Relaxed structures: P212121 BaSiO3(001) on Pnnm RuAs2(001)

4 cells of BaSiO3(001) on 3 of RuAs2(001), with [010] along [100]; the film is strained by +1.6% and −2.7% in the plane and +0.7% along its normal. The learned potential PET-MAD placed the film on the substrate, for up to three pairs of terminations. DFT then relaxed up to 6 Å on each side of the interface, with the rest of the substrate held and the rest of the film rigid, and the same atoms of each slab alone.

The interface (90 As, 24 Ba, 72 O, 45 Ru and 24 Si atoms), relaxed in r2SCAN+rVV10:
255
Lattice="5.4274 0 0 0 18.5783 0 0 0 53.76" pbc="T T F"
As 0.889 2.238 7.116
As 4.548 3.947 7.121
As 0.889 8.431 7.116
As 4.548 10.14 7.121
As 0.889 14.624 7.116
As 4.548 16.333 7.121
Ru 5.427 -0.001 7.232
Ru 5.427 6.192 7.232
Ru 5.427 12.385 7.232
As 3.645 0.828 8.534
As 1.792 5.37 8.53
As 3.645 7.021 8.534
As 1.792 11.563 8.53
As 3.645 13.214 8.534
As 1.792 17.756 8.53
Ru 2.716 3.097 8.58
Ru 2.716 9.289 8.58
Ru 2.716 15.482 8.58
Ru 0.002 0 10.076
As 0.922 2.262 10.056
As 4.51 3.929 10.058
Ru 0.002 6.193 10.076
As 0.922 8.454 10.056
As 4.51 10.122 10.058
Ru 0.002 12.386 10.076
As 0.922 14.647 10.056
As 4.51 16.315 10.058
As 3.645 0.828 11.547
Ru 2.714 3.096 11.543
As 1.788 5.369 11.546
As 3.645 7.021 11.547
Ru 2.714 9.289 11.543
As 1.788 11.562 11.546
As 3.645 13.214 11.547
Ru 2.714 15.482 11.543
As 1.788 17.755 11.546
Ru 0 0 13.043
As 0.925 2.269 13.043
As 4.502 3.923 13.043
Ru 0 6.193 13.043
As 0.925 8.462 13.043
As 4.502 10.116 13.043
Ru 0 12.386 13.043
As 0.925 14.655 13.043
As 4.502 16.309 13.043
As 3.639 0.827 14.539
Ru 2.714 3.096 14.539
As 1.789 5.366 14.539
As 3.639 7.02 14.539
Ru 2.714 9.289 14.539
As 1.789 11.559 14.539
As 3.639 13.213 14.539
Ru 2.714 15.482 14.539
As 1.789 17.751 14.539
Ru 0 0 16.035
As 0.925 2.269 16.035
As 4.502 3.923 16.035
Ru 0 6.193 16.035
As 0.925 8.462 16.035
As 4.502 10.116 16.035
Ru 0 12.386 16.035
As 0.925 14.655 16.035
As 4.502 16.309 16.035
As 3.639 0.827 17.531
Ru 2.714 3.096 17.531
As 1.789 5.366 17.531
As 3.639 7.02 17.531
Ru 2.714 9.289 17.531
As 1.789 11.559 17.531
As 3.639 13.213 17.531
Ru 2.714 15.482 17.531
As 1.789 17.751 17.531
Ru 0 0 19.027
As 0.925 2.269 19.027
As 4.502 3.923 19.027
Ru 0 6.193 19.027
As 0.925 8.462 19.027
As 4.502 10.116 19.027
Ru 0 12.386 19.027
As 0.925 14.655 19.027
As 4.502 16.309 19.027
As 3.639 0.827 20.523
Ru 2.714 3.096 20.523
As 1.789 5.366 20.523
As 3.639 7.02 20.523
Ru 2.714 9.289 20.523
As 1.789 11.559 20.523
As 3.639 13.213 20.523
Ru 2.714 15.482 20.523
As 1.789 17.751 20.523
Ru 0 0 22.018
As 0.925 2.269 22.018
As 4.502 3.923 22.018
Ru 0 6.193 22.018
As 0.925 8.462 22.018
As 4.502 10.116 22.018
Ru 0 12.386 22.018
As 0.925 14.655 22.018
As 4.502 16.309 22.018
As 3.645 0.831 23.528
Ru 2.719 3.094 23.536
As 1.789 5.367 23.519
As 3.641 7.02 23.511
Ru 2.717 9.3 23.506
As 1.783 11.559 23.512
As 3.632 13.212 23.505
Ru 2.709 15.488 23.509
As 1.789 17.762 23.519
Ru 0.003 0.006 25.009
As 0.93 2.277 25.037
As 4.495 3.93 25.036
Ru 0.004 6.189 24.968
As 0.936 8.457 25
As 4.515 10.116 24.97
Ru 5.418 12.386 24.988
As 0.911 14.654 24.97
As 4.496 16.322 24.971
Ru 2.728 3.092 26.549
As 3.649 7.052 26.524
Ru 2.717 9.321 26.462
As 3.615 13.208 26.506
Ru 2.693 15.484 26.463
As 3.676 0.827 26.59
As 1.772 5.367 26.573
As 1.708 11.565 26.584
As 1.745 17.759 26.574
Ru 0.001 6.272 27.834
As 4.587 10.107 27.832
As 4.54 16.249 27.835
As 0.86 2.235 27.927
As 0.95 8.428 27.946
As 0.874 14.636 27.854
Ru 5.303 12.421 27.969
Ru 5.393 18.526 28.007
As 4.576 4.022 28.094
O 4.519 12.995 29.869
O 4.766 18.273 30.012
O 4.32 3.804 30.101
O 4.204 8.608 30.291
Ba 2.8 1.518 30.418
Ba 2.65 6.316 30.352
Ba 2.609 10.708 30.353
Ba 2.714 15.325 30.454
O 1.533 4.015 31.038
O 1.55 13.117 31.133
O 1.439 8.577 31.229
Si 5.411 12.807 31.197
Si 0.148 17.627 31.24
O 1.74 17.759 31.165
Si 0.016 3.617 31.263
Si 5.304 8.274 31.382
O 5.242 16.008 31.507
O 0.01 2.006 31.67
O 5.234 6.623 31.656
O 5.244 11.219 31.651
O 4.773 13.654 32.474
O 4.86 4.288 32.667
O 5.017 18.264 32.674
O 4.871 8.933 32.869
Si 4.794 15.259 32.956
Si 4.884 1.303 33.074
Si 4.779 5.907 33.083
Si 4.759 10.582 33.114
O 3.321 1.595 33.244
O 3.255 15.574 33.24
O 3.234 6.225 33.338
O 3.205 10.894 33.307
Ba 2.07 3.867 33.934
Ba 2.037 13.147 33.94
Ba 2.045 8.494 33.96
Ba 2.105 17.801 33.95
O 0.393 15.484 34.155
O 0.43 1.591 34.304
O 0.383 6.17 34.273
O 0.342 10.988 34.283
O 3.175 3.971 36.318
O 3.175 8.616 36.318
O 3.175 13.26 36.318
O 3.175 17.905 36.318
Ba 4.834 1.73 36.67
Ba 4.834 6.375 36.67
Ba 4.834 11.019 36.67
Ba 4.834 15.664 36.67
O 0.621 3.996 37.278
O 0.621 8.641 37.278
O 0.621 13.285 37.278
O 0.621 17.93 37.278
Si 2.172 4.287 37.518
Si 2.172 8.932 37.518
Si 2.172 13.576 37.518
Si 2.172 18.221 37.518
O 2.253 1.266 37.904
O 2.253 5.91 37.904
O 2.253 10.555 37.904
O 2.253 15.2 37.904
O 2.658 3.586 38.953
O 2.658 8.23 38.953
O 2.658 12.875 38.953
O 2.658 17.52 38.953
Si 2.733 1.961 39.343
Si 2.733 6.605 39.343
Si 2.733 11.25 39.343
Si 2.733 15.894 39.343
O 4.271 1.617 39.59
O 4.271 6.261 39.59
O 4.271 10.906 39.59
O 4.271 15.551 39.59
Ba 0.07 4.027 40.203
Ba 0.07 8.671 40.203
Ba 0.07 13.316 40.203
Ba 0.07 17.96 40.203
O 1.721 1.697 40.547
O 1.721 6.342 40.547
O 1.721 10.986 40.547
O 1.721 15.631 40.547
O 4.463 3.941 42.58
O 4.463 8.585 42.58
O 4.463 13.23 42.58
O 4.463 17.875 42.58
Ba 2.777 1.532 42.945
Ba 2.777 6.176 42.945
Ba 2.777 10.821 42.945
Ba 2.777 15.465 42.945
O 1.572 3.922 43.646
O 1.572 8.567 43.646
O 1.572 13.211 43.646
O 1.572 17.856 43.646
Si 0.003 3.617 43.806
Si 0.003 8.261 43.806
Si 0.003 12.906 43.806
Si 0.003 17.551 43.806
O 5.317 1.989 44.14
O 5.317 6.633 44.14
O 5.317 11.278 44.14
O 5.317 15.922 44.14
O 4.928 4.313 45.235
O 4.928 8.958 45.235
O 4.928 13.602 45.235
O 4.928 18.247 45.235
Si 4.894 1.31 45.628
Si 4.894 5.955 45.628
Si 4.894 10.6 45.628
Si 4.894 15.244 45.628
O 3.342 1.62 45.859
O 3.342 6.265 45.859
O 3.342 10.91 45.859
O 3.342 15.554 45.859
Ba 2.083 3.859 46.412
Ba 2.083 8.504 46.412
Ba 2.083 13.148 46.412
Ba 2.083 17.793 46.412
O 0.563 1.602 46.728
O 0.563 6.247 46.728
O 0.563 10.891 46.728
O 0.563 15.536 46.728

The strained slab of P212121 BaSiO3(001) alone (24 Ba, 72 O and 24 Si atoms), relaxed in r2SCAN+rVV10:
120
Lattice="5.4274 0 0 0 18.5783 0 0 0 30.24" pbc="T T F"
O 4.337 3.974 6.813
O 4.337 8.619 6.814
O 4.337 13.264 6.813
O 4.337 17.907 6.814
Ba 2.794 1.588 7.151
Ba 2.794 6.232 7.151
Ba 2.794 10.877 7.151
Ba 2.794 15.522 7.151
O 1.55 3.99 7.708
O 1.551 8.634 7.708
O 1.551 13.278 7.709
O 1.551 17.923 7.708
Si 5.423 3.682 7.926
Si 5.423 8.327 7.926
Si 5.423 12.971 7.926
Si 5.423 17.616 7.926
O 5.38 2.039 8.315
O 5.38 6.684 8.315
O 5.379 11.328 8.315
O 5.38 15.972 8.315
O 4.994 4.358 9.41
O 4.994 9.002 9.41
O 4.994 13.647 9.41
O 4.995 18.292 9.41
Si 4.875 1.343 9.743
Si 4.875 5.987 9.743
Si 4.875 10.632 9.744
Si 4.875 15.277 9.744
O 3.305 1.644 9.897
O 3.305 6.289 9.898
O 3.305 10.933 9.898
O 3.305 15.578 9.898
Ba 2.098 3.9 10.606
Ba 2.098 8.544 10.606
Ba 2.099 13.189 10.606
Ba 2.099 17.833 10.606
O 0.416 1.671 10.969
O 0.417 6.315 10.969
O 0.417 10.959 10.969
O 0.417 15.604 10.969
O 3.16 4.012 13.005
O 3.16 8.657 13.005
O 3.16 13.301 13.005
O 3.16 17.946 13.005
Ba 4.819 1.771 13.357
Ba 4.819 6.416 13.357
Ba 4.819 11.06 13.357
Ba 4.819 15.705 13.357
O 0.606 4.037 13.965
O 0.606 8.682 13.965
O 0.606 13.326 13.965
O 0.606 17.971 13.965
Si 2.157 4.328 14.205
Si 2.157 8.973 14.205
Si 2.157 13.617 14.205
Si 2.157 18.262 14.205
O 2.238 1.307 14.591
O 2.238 5.951 14.591
O 2.238 10.596 14.591
O 2.238 15.241 14.591
O 2.643 3.627 15.64
O 2.643 8.271 15.64
O 2.643 12.916 15.64
O 2.643 17.561 15.64
Si 2.718 2.002 16.03
Si 2.718 6.646 16.03
Si 2.718 11.291 16.03
Si 2.718 15.935 16.03
O 4.256 1.658 16.277
O 4.256 6.303 16.277
O 4.256 10.947 16.277
O 4.256 15.592 16.277
Ba 0.055 4.068 16.89
Ba 0.055 8.712 16.89
Ba 0.055 13.357 16.89
Ba 0.055 18.001 16.89
O 1.706 1.738 17.234
O 1.706 6.383 17.234
O 1.706 11.027 17.234
O 1.706 15.672 17.234
O 4.448 3.982 19.267
O 4.448 8.626 19.267
O 4.448 13.271 19.267
O 4.448 17.916 19.267
Ba 2.762 1.573 19.632
Ba 2.762 6.217 19.632
Ba 2.762 10.862 19.632
Ba 2.762 15.506 19.632
O 1.557 3.963 20.332
O 1.557 8.608 20.332
O 1.557 13.252 20.332
O 1.557 17.897 20.332
Si 5.416 3.658 20.493
Si 5.416 8.303 20.493
Si 5.416 12.947 20.493
Si 5.416 17.592 20.493
O 5.302 2.03 20.827
O 5.302 6.674 20.827
O 5.302 11.319 20.827
O 5.302 15.964 20.827
O 4.913 4.354 21.922
O 4.913 8.999 21.922
O 4.913 13.643 21.922
O 4.913 18.288 21.922
Si 4.879 1.351 22.315
Si 4.879 5.996 22.315
Si 4.879 10.64 22.315
Si 4.879 15.285 22.315
O 3.327 1.661 22.545
O 3.327 6.306 22.545
O 3.327 10.951 22.545
O 3.327 15.595 22.545
Ba 2.068 3.9 23.099
Ba 2.068 8.545 23.099
Ba 2.068 13.189 23.099
Ba 2.068 17.834 23.099
O 0.548 1.643 23.415
O 0.548 6.287 23.415
O 0.548 10.932 23.415
O 0.548 15.577 23.415
